Relaxed crystal structures

LaZnGa3 (I4mm), relaxed in r2SCAN:
{"group": "I4mm", "cell": {"a": 4.353, "c": 10.473}, "sites": [["La", "2a", 0, 0, 0], ["Zn", "2a", 0, 0, 0.3792], ["Ga", "2a", 0, 0, 0.6132], ["Ga", "4b", 0, 0.5, 0.252]]}

LaOsGe3 (I4mm), relaxed in r2SCAN:
{"group": "I4mm", "cell": {"a": 4.452, "c": 10.18}, "sites": [["La", "2a", 0, 0, 0], ["Os", "2a", 0, 0, 0.3396], ["Ge", "2a", 0, 0, 0.5723], ["Ge", "4b", 0, 0.5, 0.2389]]}

LaOsGe3 (I4mm), relaxed in PBEsol:
{"group": "I4mm", "cell": {"a": 4.413, "c": 10.116}, "sites": [["La", "2a", 0, 0, 0], ["Os", "2a", 0, 0, 0.3412], ["Ge", "2a", 0, 0, 0.575], ["Ge", "4b", 0, 0.5, 0.2388]]}

LaCuAl3 (I4mm), relaxed in r2SCAN:
{"group": "I4mm", "cell": {"a": 4.286, "c": 10.669}, "sites": [["La", "2a", 0, 0, 0], ["Cu", "2a", 0, 0, 0.3655], ["Al", "2a", 0, 0, 0.5937], ["Al", "4b", 0, 0.5, 0.25]]}

LaCuGa3 (I4mm), relaxed in r2SCAN:
{"group": "I4mm", "cell": {"a": 4.275, "c": 10.422}, "sites": [["La", "2a", 0, 0, 0], ["Cu", "2a", 0, 0, 0.3644], ["Ga", "2a", 0, 0, 0.5962], ["Ga", "4b", 0, 0.5, 0.2494]]}

SrZnIn3 (I4mm), relaxed in r2SCAN:
{"group": "I4mm", "cell": {"a": 4.626, "c": 12.11}, "sites": [["Sr", "2a", 0, 0, 0], ["Zn", "2a", 0, 0, 0.3922], ["In", "2a", 0, 0, 0.6086], ["In", "4b", 0, 0.5, 0.2638]]}

CaZnGa3 (I4mm), relaxed in r2SCAN:
{"group": "I4mm", "cell": {"a": 4.155, "c": 11.062}, "sites": [["Ca", "2a", 0, 0, 0], ["Zn", "2a", 0, 0, 0.3892], ["Ga", "2a", 0, 0, 0.61], ["Ga", "4b", 0, 0.5, 0.2528]]}

BaZnGa3 (I4mm), relaxed in r2SCAN:
{"group": "I4mm", "cell": {"a": 4.495, "c": 10.937}, "sites": [["Ba", "2a", 0, 0, 0], ["Zn", "2a", 0, 0, 0.3791], ["Ga", "2a", 0, 0, 0.6197], ["Ga", "4b", 0, 0.5, 0.2537]]}
